Relaxed point defects in Ti3Mo2Tc2 (R-3m)

Each is one defect in a periodic cell, named by the atoms that it adds and removes. Nearby atoms may have rearranged, and its site needn't be the most stable one. Unless it was free, the lattice is the bulk crystal's, which may come from another functional.

One Ti vacancy (Mo14Tc14Ti20), relaxed in r2SCAN:
48
Lattice="-2.1758 -6.281 6.4844 -6.5274 -1.2562 -6.4844 4.3516 -5.0248 -6.4844" pbc="T T T"
Ti -2.175 -6.282 -12.952
Mo -2.175 -6.288 -10.103
Ti -4.355 -7.541 -8.242
Ti 0.002 -7.539 -8.2
Ti -2.162 -3.765 -8.23
Tc -2.182 -6.272 -7.362
Ti -2.166 -8.782 -6.475
Ti -4.36 -5.017 -6.483
Ti 0.01 -5.044 -6.476
Tc -2.165 -11.276 -5.515
Tc -4.324 -7.528 -5.519
Tc -6.537 -3.779 -5.515
Tc -2.16 -3.791 -5.513
Tc 2.164 -3.793 -5.521
Ti -4.352 -10.045 -4.717
Tc -2.142 -6.294 -4.685
Ti 2.153 -6.311 -4.743
Ti -4.342 -2.509 -4.712
Mo -6.522 -8.793 -3.616
Mo -2.182 -8.761 -3.622
Mo 2.188 -8.799 -3.599
Mo -4.304 -5.046 -3.634
Mo -0.028 -5.041 -3.626
Mo -2.178 -1.256 -3.627
Mo -2.176 -11.319 -2.851
Mo -4.353 -7.539 -2.854
Mo 0.009 -7.549 -2.904
Mo 2.191 -3.779 -2.862
Mo -6.522 -3.748 -2.851
Mo -2.172 -3.763 -2.849
Ti -0.005 -10.049 -1.768
Ti -6.535 -6.269 -1.753
Ti -2.16 -6.287 -1.758
Ti 0.009 -2.525 -1.756
Tc -4.35 -5.036 -0.967
Tc 0.004 -5.04 -0.951
Tc -2.163 -1.256 -0.953
Tc -6.521 -8.792 -0.939
Tc -2.173 -8.793 -0.95
Tc 2.173 -8.786 -0.935
Ti -0.005 -7.556 0.002
Ti -4.351 -7.519 0.012
Ti -2.178 -3.768 -0.006
Tc -2.183 -6.268 0.948
Ti -4.342 -4.978 1.74
Ti -2.177 -8.797 1.763
Ti 0.003 -5.038 1.765
Mo -2.179 -6.285 3.624

One Mo vacancy (Mo13Tc14Ti21), relaxed in r2SCAN:
48
Lattice="-2.1758 -6.281 6.4844 -6.5274 -1.2562 -6.4844 4.3516 -5.0248 -6.4844" pbc="T T T"
Ti -2.175 -6.281 -12.961
Ti -4.356 -7.538 -8.224
Ti 0.004 -7.541 -8.224
Ti -2.174 -3.764 -8.224
Tc -2.175 -6.281 -7.492
Ti -2.181 -8.778 -6.492
Ti -4.335 -5.027 -6.492
Ti -0.01 -5.037 -6.492
Tc -2.166 -11.304 -5.532
Tc -4.348 -7.53 -5.534
Tc -0.008 -7.538 -5.534
Tc -6.531 -3.777 -5.532
Tc -2.171 -3.775 -5.534
Tc 2.171 -3.761 -5.532
Ti -4.349 -10.091 -4.733
Ti -2.175 -6.281 -4.731
Ti 2.211 -6.258 -4.733
Ti -4.388 -2.493 -4.733
Mo -6.516 -8.813 -3.617
Mo -2.185 -8.815 -3.622
Mo 2.188 -8.774 -3.617
Mo -4.365 -5.006 -3.622
Mo 0.024 -5.022 -3.622
Mo -2.198 -1.256 -3.617
Mo -2.225 -11.334 -2.928
Mo -4.35 -7.542 -2.867
Mo 0.004 -7.533 -2.867
Mo -2.18 -3.767 -2.867
Mo 2.226 -3.797 -2.928
Mo -6.527 -3.712 -2.928
Ti -0.001 -10.05 -1.765
Ti -6.527 -6.279 -1.765
Ti -2.175 -6.281 -1.765
Ti 0.002 -2.513 -1.765
Tc -2.171 -8.8 -0.963
Tc -4.359 -5.025 -0.963
Tc 0.004 -5.018 -0.963
Tc -6.532 -8.799 -0.95
Tc 2.184 -8.795 -0.95
Tc -2.178 -1.249 -0.95
Ti -4.345 -7.551 0.005
Ti 0.01 -7.525 0.005
Ti -2.191 -3.767 0.005
Tc -2.175 -6.281 0.957
Ti -2.168 -8.798 1.765
Ti -4.359 -5.029 1.765
Ti 0.001 -5.016 1.765
Mo -2.175 -6.281 3.626

One Tc vacancy (Mo14Tc13Ti21), relaxed in r2SCAN:
48
Lattice="-2.1758 -6.281 6.4844 -6.5274 -1.2562 -6.4844 4.3516 -5.0248 -6.4844" pbc="T T T"
Mo -2.176 -6.281 -10.066
Ti -4.309 -7.513 -8.219
Ti -0.043 -7.513 -8.219
Ti -2.176 -3.818 -8.219
Ti -2.18 -8.795 -6.47
Ti -4.351 -5.02 -6.47
Ti 0.004 -5.028 -6.47
Tc -2.183 -11.309 -5.536
Tc -4.364 -7.54 -5.525
Tc 0.008 -7.547 -5.525
Tc -6.526 -3.761 -5.536
Tc -2.171 -3.756 -5.525
Tc 2.182 -3.773 -5.536
Ti -2.176 -6.281 -4.777
Ti -4.353 -10.058 -4.719
Ti 2.183 -6.278 -4.719
Ti -4.358 -2.508 -4.719
Mo -6.52 -8.791 -3.621
Mo -2.182 -8.787 -3.627
Mo 2.17 -8.788 -3.621
Mo -4.343 -5.022 -3.627
Mo -0.002 -5.034 -3.627
Mo -2.177 -1.264 -3.621
Mo -2.164 -11.3 -2.874
Mo -4.346 -7.542 -2.858
Mo 0.001 -7.53 -2.858
Mo -6.528 -3.781 -2.874
Mo -2.183 -3.771 -2.858
Mo 2.165 -3.761 -2.874
Ti 0.002 -10.051 -1.762
Ti -6.53 -6.282 -1.762
Ti -2.176 -6.281 -1.768
Ti 0 -2.51 -1.762
Tc -6.517 -8.808 -0.956
Tc -2.182 -8.814 -0.962
Tc 2.183 -8.777 -0.956
Tc -4.366 -5.01 -0.962
Tc 0.021 -5.02 -0.962
Tc -2.194 -1.258 -0.956
Ti -4.35 -7.541 -0.012
Ti 0.003 -7.534 -0.012
Ti -2.18 -3.768 -0.012
Tc -2.176 -6.281 0.948
Ti -2.166 -8.796 1.751
Ti -4.359 -5.033 1.751
Ti -0.003 -5.015 1.751
Mo -2.176 -6.281 3.616
Ti -2.176 -6.281 6.481
